Relaxed structures from a DFT study of these cases:
- an N dangling bond (backed by two Si) with added H near the interface of SiO2 on Si3N4
- an N dangling bond (backed by two Si) near the interface of SiO2 on Si3N4

They can include metastable forms and reference structures, such as a clean host or a free molecule. Learned potentials proposed many of the starting structures, and made any amorphous part.

A periodic cell (H10N81O75Si97, charge -1), relaxed in r2SCAN:
263
Lattice="11.3 0 0 0 11.3 0 0.0291 0.0511 25.4063" pbc="T T T"
O 6.299 10.144 0.134
Si 6.867 8.624 0.242
N 1.791 6.468 0.34
Si 3.211 9.729 0.308
O 10.502 10.587 0.31
O 8.999 5.901 0.361
N 10.713 7.861 0.418
Si 9.624 2.252 0.678
O 4.992 5.924 0.782
N 4.184 8.365 0.812
O 11.081 2.943 0.915
N 1.669 9.266 0.868
Si 1.149 2.012 1.048
Si 6.124 4.8 1.08
N 3.772 11.146 1.082
N 8.301 3.103 1.282
Si 3.473 3.829 1.321
Si 5.505 10.915 1.28
Si 10.007 6.614 1.412
N 6.261 1.045 1.605
O 2.556 2.532 1.654
N 5.084 3.515 1.715
N 9.253 0.864 1.807
N 6.628 7.965 1.825
Si 10.615 11.126 1.878
N 11.202 5.502 1.995
Si 1.523 6.129 1.965
Si 7.77 1.601 2.067
N 0.672 0.878 2.205
N 2.712 4.957 2.333
N 7.11 5.284 2.422
Si 5.03 8.415 2.378
Si 1.302 9.188 2.572
Si 5.513 2.16 2.721
Si 8.039 3.896 2.803
N 10.976 9.765 2.839
N 5.205 10.057 2.795
N 9.15 7.11 2.896
Si 3.753 11.021 2.885
Si 7.395 6.925 2.957
H 10.263 9.052 2.955
N 1.477 7.539 3.07
N 7.07 2.551 3.399
Si 10.978 4.612 3.458
H 3.613 6.899 3.476
N 2.382 10.179 3.502
N 4.302 1.268 3.627
N 0.878 3.418 3.731
N 9.491 3.838 3.731
N 4.406 7.483 3.687
Si 0.703 1.688 3.83
Si 2.382 4.239 3.855
H 9.723 1.87 4.109
N 10.456 1.256 4.429
Si 9.658 6.714 4.542
N 11.163 5.995 4.631
N 6.825 7.373 4.578
N 2.418 5.665 4.731
Si 1.344 6.917 4.732
N 1.956 1.131 4.895
N 3.431 3.52 4.995
Si 3.518 1.858 5.113
N 8.44 5.544 5.104
Si 1.891 10.703 5.098
H 7.384 2.471 5.207
Si 5.242 7.201 5.167
Si 9.036 4.007 5.471
N 0.325 10.384 5.657
Si 10.276 0.288 5.773
N 9.265 7.771 5.849
N 8.05 2.703 5.95
Si 7.788 6.832 5.925
Si 3.298 4.985 5.977
N 4.864 5.659 6.024
N 1.856 7.696 6.212
N 3.079 10.136 6.226
N 8.91 10.664 6.265
H 10.835 4.992 6.403
H 5.551 10.673 6.401
N 5.069 8.275 6.551
N 4.171 1.528 6.683
N 10.178 4.266 6.657
Si 3.357 8.515 6.797
Si 9.294 9.072 6.908
Si 4.285 11.125 6.966
N 10.738 0.828 7.293
N 2.274 5.166 7.381
Si 5.795 5.26 7.44
N 7 6.548 7.394
Si 0.357 10.624 7.372
Si 7.479 2.481 7.555
N 6.061 3.534 7.643
Si 1.82 6.79 7.76
N 7.697 9.154 7.756
Si 7.984 10.894 7.753
N 6.79 0.857 7.913
Si 6.333 8.128 7.86
N 10.756 9.28 7.954
N 1.628 0.194 8.142
Si 4.671 2.552 8.092
N 0.586 3.131 8.254
Si 10.235 3.86 8.31
N 3.177 7.684 8.32
Si 0.519 1.487 8.396
N 8.931 2.685 8.478
Si 1.928 4.052 8.644
N 4.218 10.836 8.693
N 3.265 3.094 8.882
N 4.912 5.539 8.859
N 0.608 6.968 8.96
Si 5.664 0.367 9.237
N 8.879 11.171 9.191
Si 0.238 8.595 9.311
Si 4.297 7.011 9.446
Si 2.592 10.963 9.435
N 5.618 8.144 9.47
Si 9.394 1.486 9.595
N 10.181 4.904 9.56
H 5.297 4.99 9.621
N 5.095 1.855 9.711
N 1.697 9.549 9.882
N 11.078 1.254 9.967
N 1.7 4.823 10.175
Si 0.169 5.681 10.176
N 6.468 10.647 10.306
Si 3.563 2.301 10.415
N 2.414 0.991 10.671
Si 8.058 11.177 10.677
Si 5.865 9.139 10.847
N 10.894 8.689 10.9
N 8.423 1.578 10.991
N 3.858 6.501 11.04
H 8.775 7.052 11.056
Si 2.909 5.024 11.348
Si 0.646 0.862 11.364
Si 1.162 9.212 11.473
N 3.673 3.48 11.716
N 11.17 6.251 11.847
Si 9.969 7.515 11.762
O 7.03 8.743 11.946
N 4.462 9.186 11.917
N 8.706 10.757 12.24
Si 3.752 7.647 12.318
N 0.94 10.682 12.286
N 2.033 8.026 12.424
Si 9.077 1.176 12.494
N 10.778 1.599 12.6
O 2.243 5.425 12.794
O 5.619 4.751 12.932
Si 1.141 6.611 12.928
Si 7.437 9.945 13.005
N 6.086 11.074 13.046
Si 4.536 3.55 13.245
N 9.622 8.167 13.325
Si 4.604 10.257 13.316
H 10.188 8.991 13.504
O 3.257 11.139 13.54
O 5.418 2.258 13.608
O 8.051 1.634 13.699
N 4.661 7.064 13.758
Si 1.691 10.755 13.805
Si 6.016 5.975 13.911
O 7.464 6.764 13.921
Si 6.511 1.154 13.967
Si 0.119 1.9 14.125
O 1.215 3.08 14.172
O 0.836 6.876 14.523
Si 8.429 7.959 14.522
O 0.908 0.576 14.638
O 3.617 3.758 14.622
O 1.509 9.441 14.703
N 7.575 9.456 14.659
N 4.846 9.559 14.907
O 10.281 2.228 15.211
Si 4.518 7.929 15.245
O 6.191 5.17 15.327
Si 2.259 3.296 15.403
O 6.388 0.542 15.488
Si 1.528 8.019 15.453
Si 6.288 10.199 15.63
O 3.05 7.637 15.84
O 9.126 7.789 15.977
O 2.44 1.879 16.237
O 5.63 7.415 16.343
O 1.526 4.357 16.451
Si 6.333 5.985 16.71
Si 10.255 2.008 16.801
O 10.498 5.785 16.821
O 0.817 8.229 16.887
O 8.76 1.556 17.151
Si 9.308 6.796 17.231
O 6.172 9.963 17.248
O 0.092 0.968 17.266
O 7.829 6.11 17.336
Si 1.7 0.9 17.355
Si 0.216 4.669 17.398
O 1.976 10.576 17.476
O 10.59 3.367 17.581
O 5.48 5.146 17.76
Si 1.221 9.254 18.088
O 4.698 2.796 18.363
Si 7.986 1.792 18.538
O 7.292 3.258 18.591
Si 5.845 10.774 18.614
O 6.844 0.709 18.714
O 2.27 1.576 18.722
Si 5.813 3.916 18.733
O 9.682 7.503 18.661
O 11.098 9.712 18.728
O 4.388 0.165 18.755
O 0.608 5.129 18.887
Si 3.836 1.649 19.118
O 2.095 8.407 19.194
Si 9.99 8.845 19.537
O 9.069 1.492 19.695
O 8.569 9.576 19.769
O 6.04 9.843 19.936
O 5.741 4.611 20.186
O 3.837 6.56 20.2
Si 0.742 4.98 20.488
Si 2.509 7.473 20.474
O 3.932 2.118 20.662
O 1.841 3.812 20.708
O 1.32 6.444 20.936
Si 7.38 9.842 20.854
O 10.618 8.742 21.044
Si 4.837 5.611 21.08
Si 8.98 0.99 21.231
O 10.655 4.55 21.274
Si 3.132 3.245 21.5
O 7.677 11.326 21.49
O 10.252 0.064 21.599
O 2.892 8.455 21.718
O 8.96 2.411 22.016
O 3.985 4.547 21.966
O 5.792 6.538 21.972
O 7.278 8.71 22.01
Si 10.846 9.956 22.13
Si 10.042 3.553 22.446
O 1.125 10.261 22.362
O 2.657 2.454 22.801
Si 6.81 7.403 22.876
O 11.283 2.675 22.974
Si 2.192 9.2 22.961
O 8.091 6.484 23.272
O 10.129 9.459 23.485
Si 1.401 2.93 23.671
O 9.331 4.329 23.682
O 1.443 4.613 23.735
O 1.272 8.139 23.782
O 3.669 6.546 23.996
O 3.223 9.823 24.058
Si 8.329 5.36 24.434
N 6.105 7.787 24.388
Si 2.531 5.502 24.573
H 9.525 1.823 24.71
O 1.494 1.865 24.89
O 6.913 4.765 25.008
Si 4.696 7.168 25.13
Si 9.958 9.266 25.079
O 3.348 4.235 25.175
O 8.437 8.884 25.332
Si 1.07 7.987 25.378

A periodic cell (H10N81O75Si97, net moment 1 μB), relaxed in r2SCAN:
263
Lattice="11.3 0 0 0 11.3 0 0.0291 0.0511 25.4063" pbc="T T T"
O 6.299 10.148 0.135
Si 6.867 8.628 0.237
N 1.794 6.475 0.331
Si 3.209 9.736 0.302
O 10.501 10.592 0.313
O 8.994 5.902 0.366
N 10.714 7.868 0.419
Si 9.624 2.253 0.675
O 4.986 5.931 0.787
N 4.183 8.37 0.809
O 11.077 2.948 0.927
N 1.669 9.272 0.866
Si 1.148 2.018 1.048
Si 6.117 4.808 1.077
N 3.772 11.152 1.084
N 8.294 3.099 1.276
Si 3.474 3.832 1.316
Si 5.505 10.917 1.278
Si 10.007 6.62 1.404
N 6.26 1.045 1.613
O 2.552 2.541 1.663
N 5.083 3.518 1.72
N 9.257 0.87 1.819
N 6.627 7.97 1.825
Si 10.616 11.128 1.876
N 11.206 5.511 1.987
Si 1.528 6.136 1.952
Si 7.77 1.599 2.068
N 0.672 0.885 2.211
N 2.716 4.966 2.33
N 7.105 5.288 2.425
Si 5.028 8.419 2.37
Si 1.301 9.194 2.566
Si 5.514 2.164 2.723
Si 8.032 3.897 2.786
N 10.978 9.771 2.847
N 5.203 10.058 2.797
Si 7.393 6.929 2.949
N 9.149 7.104 2.902
H 10.265 9.054 2.945
Si 3.753 11.023 2.882
N 1.48 7.545 3.064
N 7.074 2.554 3.408
Si 10.98 4.618 3.437
H 3.629 6.882 3.465
N 2.38 10.184 3.505
N 4.303 1.269 3.632
N 0.877 3.428 3.733
N 9.488 3.851 3.714
N 4.405 7.486 3.686
Si 0.704 1.697 3.825
Si 2.384 4.244 3.845
H 9.709 1.83 4.063
N 10.461 1.279 4.443
Si 9.66 6.716 4.543
N 11.167 5.998 4.629
N 6.828 7.364 4.584
N 2.418 5.668 4.732
Si 1.346 6.921 4.713
N 1.953 1.142 4.903
N 3.433 3.522 4.989
Si 3.521 1.86 5.108
N 8.457 5.542 5.145
Si 1.889 10.714 5.092
H 7.394 2.458 5.234
Si 5.242 7.203 5.16
Si 9.041 3.995 5.433
N 0.324 10.399 5.665
Si 10.279 0.305 5.776
Si 7.788 6.836 5.932
N 9.264 7.779 5.851
N 8.066 2.703 5.972
Si 3.307 4.981 5.962
N 4.865 5.662 6.029
N 1.852 7.701 6.203
N 3.075 10.144 6.231
H 10.963 4.868 6.274
N 8.913 10.682 6.271
H 5.557 10.679 6.422
N 10.261 4.199 6.571
N 5.062 8.275 6.554
N 4.173 1.536 6.688
Si 3.353 8.524 6.792
Si 9.284 9.084 6.897
Si 4.282 11.132 6.97
N 10.741 0.847 7.306
N 2.267 5.158 7.373
Si 5.793 5.273 7.444
N 7 6.558 7.405
Si 0.358 10.631 7.371
Si 7.481 2.504 7.572
N 6.068 3.547 7.661
Si 1.828 6.788 7.726
N 7.691 9.168 7.753
Si 7.983 10.905 7.752
N 6.805 0.882 7.928
Si 6.326 8.138 7.861
N 10.751 9.287 7.952
Si 4.678 2.551 8.097
N 1.632 0.19 8.152
Si 10.284 3.822 8.2
N 0.591 3.136 8.312
N 3.16 7.685 8.322
Si 0.53 1.474 8.419
N 8.961 2.742 8.52
Si 1.954 4.06 8.649
N 4.219 10.84 8.699
N 3.27 3.09 8.893
N 4.897 5.543 8.858
N 0.594 6.964 8.941
Si 5.667 0.371 9.243
N 8.883 11.18 9.19
Si 0.226 8.62 9.309
N 10.217 5.071 9.377
Si 4.291 7.016 9.449
Si 2.598 10.958 9.444
N 5.607 8.15 9.47
Si 9.409 1.479 9.605
H 5.283 4.995 9.62
N 5.1 1.857 9.719
N 1.687 9.541 9.881
N 11.089 1.256 9.984
N 1.705 4.827 10.183
Si 0.248 5.746 10.194
N 6.472 10.645 10.302
Si 3.57 2.293 10.428
N 2.417 0.985 10.678
Si 8.058 11.179 10.681
N 10.89 8.675 10.899
Si 5.86 9.141 10.851
N 8.434 1.581 10.995
N 3.855 6.497 11.043
H 8.768 7.038 11.053
Si 0.65 0.855 11.387
Si 2.927 5.019 11.367
Si 1.16 9.204 11.479
N 3.671 3.473 11.724
N 11.161 6.235 11.832
Si 9.951 7.52 11.767
O 7.031 8.742 11.941
N 4.455 9.185 11.917
N 8.705 10.753 12.239
Si 3.755 7.644 12.325
N 0.942 10.671 12.291
N 2.023 8.005 12.41
Si 9.08 1.169 12.505
N 10.782 1.596 12.608
O 2.229 5.408 12.796
O 5.609 4.747 12.932
Si 1.139 6.601 12.941
Si 7.432 9.941 13.009
N 6.084 11.071 13.042
Si 4.536 3.542 13.264
N 9.62 8.152 13.328
Si 4.603 10.255 13.324
H 10.199 8.963 13.524
O 3.254 11.138 13.54
O 5.419 2.251 13.61
O 8.05 1.628 13.7
N 4.654 7.059 13.756
Si 1.693 10.746 13.816
Si 6.012 5.969 13.915
O 7.459 6.758 13.905
Si 6.511 1.146 13.975
Si 0.119 1.893 14.143
O 1.22 3.068 14.175
O 0.825 6.869 14.523
Si 8.419 7.947 14.529
O 0.899 0.559 14.644
O 3.614 3.752 14.63
O 1.515 9.419 14.69
N 7.57 9.446 14.658
N 4.842 9.552 14.907
O 10.277 2.224 15.216
Si 4.514 7.922 15.249
O 6.192 5.165 15.325
Si 2.256 3.288 15.418
O 6.388 0.53 15.489
Si 1.524 8.008 15.464
Si 6.285 10.188 15.642
O 3.046 7.619 15.838
O 9.122 7.774 15.973
O 2.434 1.867 16.241
O 5.633 7.408 16.334
O 1.521 4.353 16.453
Si 6.33 5.975 16.715
Si 10.248 2.003 16.811
O 10.497 5.78 16.823
O 0.81 8.226 16.889
O 8.752 1.554 17.15
Si 9.305 6.788 17.238
O 0.086 0.961 17.266
O 7.825 6.102 17.337
O 6.161 9.952 17.253
Si 1.693 0.892 17.366
Si 0.212 4.665 17.408
O 1.97 10.568 17.474
O 10.588 3.362 17.586
O 5.467 5.14 17.755
Si 1.215 9.251 18.096
O 4.684 2.793 18.362
Si 7.974 1.79 18.538
O 7.278 3.255 18.582
Si 5.835 10.769 18.622
O 6.836 0.703 18.707
O 2.261 1.57 18.73
Si 5.8 3.911 18.733
O 9.676 7.502 18.662
O 11.09 9.709 18.728
O 4.378 0.16 18.756
O 0.606 5.128 18.894
Si 3.829 1.644 19.124
O 2.091 8.401 19.194
Si 9.982 8.845 19.54
O 9.057 1.496 19.695
O 8.562 9.574 19.768
O 6.032 9.841 19.942
O 5.734 4.609 20.183
O 3.835 6.56 20.203
Si 0.741 4.98 20.497
Si 2.507 7.472 20.477
O 3.93 2.115 20.666
O 1.839 3.811 20.714
O 1.318 6.444 20.942
Si 7.375 9.842 20.856
O 10.613 8.744 21.046
Si 4.835 5.609 21.082
Si 8.972 0.993 21.23
O 10.652 4.551 21.28
Si 3.132 3.243 21.503
O 7.671 11.327 21.49
O 10.246 0.068 21.595
O 2.891 8.46 21.716
O 8.954 2.412 22.019
O 3.983 4.546 21.971
O 5.793 6.534 21.974
O 7.277 8.711 22.013
Si 10.842 9.962 22.126
Si 10.037 3.553 22.448
O 1.121 10.269 22.358
O 2.656 2.452 22.805
Si 6.81 7.403 22.873
O 11.277 2.673 22.98
Si 2.189 9.209 22.955
O 8.092 6.487 23.276
O 10.127 9.467 23.485
Si 1.397 2.929 23.668
O 9.328 4.325 23.691
O 1.441 4.612 23.736
O 1.27 8.149 23.778
O 3.67 6.548 23.991
O 3.22 9.83 24.056
Si 8.327 5.362 24.433
N 6.106 7.788 24.388
Si 2.533 5.503 24.563
H 9.531 1.814 24.712
O 1.491 1.87 24.895
O 6.91 4.771 25.012
Si 4.694 7.171 25.125
Si 9.957 9.272 25.076
O 3.35 4.239 25.173
O 8.438 8.887 25.342
Si 1.07 7.993 25.371

A periodic cell (H10N81O75Si97, charge +1), relaxed in r2SCAN:
263
Lattice="11.3 0 0 0 11.3 0 0.0291 0.0511 25.4063" pbc="T T T"
O 6.304 10.137 0.138
Si 6.874 8.618 0.237
N 1.802 6.471 0.326
Si 3.211 9.728 0.298
O 10.508 10.584 0.308
O 8.987 5.897 0.379
N 10.719 7.863 0.425
Si 9.635 2.242 0.661
O 4.987 5.932 0.797
N 4.188 8.364 0.813
O 11.077 2.947 0.935
N 1.672 9.265 0.867
Si 1.15 2.016 1.045
Si 6.111 4.802 1.071
N 3.771 11.142 1.088
N 8.295 3.079 1.251
Si 3.476 3.825 1.311
Si 5.503 10.904 1.274
Si 10.015 6.612 1.399
N 6.255 1.035 1.605
O 2.549 2.54 1.672
N 5.084 3.512 1.722
N 9.265 0.862 1.829
N 6.637 7.964 1.838
Si 1.54 6.134 1.944
Si 10.625 11.115 1.864
Si 7.768 1.581 2.045
N 11.216 5.512 1.986
N 0.668 0.885 2.214
N 2.725 4.965 2.33
N 7.107 5.271 2.425
Si 5.032 8.41 2.368
Si 1.306 9.189 2.562
Si 5.516 2.154 2.716
Si 8.034 3.876 2.752
N 5.204 10.048 2.801
Si 7.405 6.908 2.935
N 9.156 7.073 2.925
H 10.27 9.047 2.93
N 10.981 9.766 2.851
Si 3.755 11.014 2.88
N 1.492 7.541 3.062
N 7.085 2.539 3.393
Si 10.986 4.623 3.427
H 3.664 6.848 3.457
N 2.379 10.181 3.507
N 4.305 1.261 3.632
N 0.878 3.434 3.741
N 9.481 3.871 3.695
N 4.428 7.465 3.691
Si 0.702 1.702 3.82
Si 2.391 4.242 3.839
H 9.68 1.607 3.898
N 10.459 1.307 4.46
N 11.185 5.992 4.64
Si 9.685 6.718 4.563
N 6.855 7.269 4.607
N 2.435 5.666 4.732
Si 1.363 6.919 4.702
N 1.946 1.145 4.906
N 3.436 3.516 4.989
Si 3.522 1.853 5.102
Si 1.887 10.716 5.086
H 7.384 2.417 5.218
Si 5.249 7.155 5.162
N 8.53 5.515 5.262
Si 9.052 3.913 5.397
N 0.325 10.395 5.671
Si 10.277 0.299 5.769
N 9.267 7.785 5.862
N 8.051 2.666 5.96
Si 3.306 4.966 5.963
Si 7.814 6.824 5.983
N 4.864 5.649 6.051
H 11.035 4.744 6.227
N 1.859 7.705 6.194
N 3.079 10.15 6.226
N 8.91 10.682 6.269
H 5.553 10.651 6.443
N 10.289 4.129 6.548
N 5.067 8.248 6.551
N 4.179 1.532 6.685
Si 3.349 8.534 6.773
Si 9.291 9.093 6.907
Si 4.28 11.133 6.98
N 10.737 0.855 7.294
N 2.262 5.157 7.368
N 6.999 6.555 7.436
Si 0.361 10.636 7.372
Si 5.794 5.266 7.471
Si 7.464 2.495 7.564
N 6.062 3.543 7.661
Si 1.833 6.793 7.713
N 7.696 9.171 7.76
Si 7.983 10.911 7.754
N 6.799 0.88 7.93
Si 6.34 8.138 7.891
N 10.75 9.296 7.957
N 1.63 0.207 8.147
Si 4.666 2.548 8.098
Si 10.259 3.871 8.229
N 0.563 3.165 8.298
N 3.178 7.681 8.304
Si 0.522 1.486 8.403
N 8.955 2.754 8.5
Si 1.951 4.078 8.66
N 4.213 10.846 8.705
N 3.251 3.086 8.885
N 4.891 5.54 8.875
N 0.634 6.988 8.945
N 8.89 11.202 9.187
Si 5.661 0.375 9.252
Si 0.233 8.638 9.316
N 10.213 5.107 9.355
Si 2.593 10.976 9.449
Si 4.295 7.018 9.467
N 5.608 8.156 9.481
Si 9.407 1.503 9.608
H 5.266 4.989 9.642
N 5.09 1.865 9.716
N 1.687 9.556 9.878
N 11.094 1.293 9.972
N 1.691 4.83 10.185
Si 0.225 5.749 10.187
N 6.478 10.65 10.294
Si 3.564 2.306 10.437
N 2.41 1 10.677
Si 8.058 11.195 10.687
N 10.889 8.689 10.896
Si 5.861 9.153 10.867
N 8.43 1.6 10.989
N 3.84 6.508 11.047
H 8.761 7.06 11.041
Si 0.646 0.876 11.394
Si 2.912 5.027 11.375
Si 1.159 9.218 11.484
N 3.665 3.486 11.722
N 11.154 6.254 11.821
Si 9.94 7.536 11.765
O 7.039 8.758 11.942
N 4.453 9.196 11.917
N 8.704 10.774 12.238
Si 3.751 7.657 12.335
N 0.94 10.688 12.283
N 2.017 8.016 12.406
Si 9.076 1.192 12.507
N 10.781 1.618 12.6
O 2.212 5.418 12.796
O 5.598 4.762 12.928
Si 1.128 6.615 12.942
Si 7.436 9.955 13.018
N 6.084 11.082 13.037
Si 4.532 3.556 13.271
N 9.61 8.168 13.323
Si 4.604 10.268 13.331
H 10.205 8.963 13.535
O 3.251 11.148 13.531
O 5.412 2.26 13.601
O 8.041 1.649 13.693
N 4.647 7.071 13.757
Si 1.69 10.76 13.817
Si 6.007 5.981 13.917
O 7.451 6.774 13.899
Si 6.505 1.159 13.976
Si 0.114 1.91 14.145
O 1.213 3.083 14.178
O 0.812 6.886 14.519
Si 8.414 7.955 14.532
O 0.892 0.573 14.634
O 3.606 3.764 14.628
O 1.507 9.429 14.68
N 7.57 9.459 14.662
N 4.843 9.563 14.908
O 10.263 2.225 15.21
O 6.187 5.174 15.323
Si 4.508 7.933 15.255
Si 2.251 3.297 15.425
O 6.384 0.542 15.485
Si 1.514 8.022 15.466
Si 6.284 10.2 15.651
O 3.037 7.632 15.832
O 9.125 7.779 15.968
O 2.43 1.872 16.236
O 5.628 7.415 16.333
O 1.518 4.361 16.458
Si 6.327 5.982 16.717
Si 10.24 2.006 16.809
O 10.498 5.789 16.823
O 0.801 8.24 16.887
O 8.747 1.552 17.153
Si 9.304 6.795 17.238
O 0.084 0.968 17.258
O 7.822 6.112 17.331
O 6.16 9.961 17.257
Si 1.69 0.9 17.367
Si 0.206 4.67 17.411
O 1.968 10.576 17.473
O 10.579 3.368 17.578
O 5.466 5.145 17.755
Si 1.211 9.261 18.098
O 4.683 2.795 18.357
Si 7.971 1.793 18.542
O 7.277 3.259 18.581
Si 5.831 10.774 18.63
O 6.832 0.707 18.716
O 2.259 1.58 18.728
Si 5.799 3.913 18.731
O 9.674 7.511 18.659
O 11.088 9.72 18.731
O 4.373 0.163 18.757
O 0.597 5.125 18.899
Si 3.827 1.649 19.121
O 2.086 8.403 19.191
Si 9.98 8.852 19.539
O 9.054 1.501 19.701
O 8.56 9.579 19.774
O 6.029 9.841 19.947
O 5.729 4.608 20.184
O 3.836 6.564 20.205
Si 0.737 4.981 20.501
Si 2.505 7.473 20.473
O 3.93 2.12 20.663
O 1.832 3.809 20.723
O 1.318 6.445 20.944
Si 7.371 9.845 20.859
O 10.615 8.748 21.045
Si 4.832 5.609 21.081
Si 8.965 0.996 21.234
O 10.65 4.554 21.293
Si 3.132 3.244 21.502
O 7.666 11.328 21.498
O 10.24 0.072 21.606
O 2.888 8.463 21.713
O 8.948 2.414 22.028
O 3.978 4.55 21.974
O 5.794 6.528 21.98
O 7.277 8.712 22.019
Si 10.839 9.965 22.123
O 1.116 10.274 22.371
Si 10.035 3.55 22.45
O 2.66 2.449 22.806
Si 6.814 7.399 22.868
Si 2.187 9.21 22.949
O 11.272 2.667 22.987
O 8.098 6.485 23.281
O 10.122 9.457 23.483
Si 1.397 2.921 23.66
O 9.334 4.316 23.708
O 1.44 4.605 23.742
O 1.271 8.146 23.777
O 3.677 6.543 23.991
O 3.222 9.822 24.057
Si 8.329 5.358 24.433
N 6.115 7.777 24.395
Si 2.538 5.495 24.553
H 9.555 1.778 24.707
O 1.493 1.866 24.896
O 6.91 4.768 25.015
Si 4.699 7.166 25.122
Si 9.96 9.263 25.068
O 3.359 4.236 25.172
Si 1.074 7.987 25.365
O 8.447 8.882 25.367
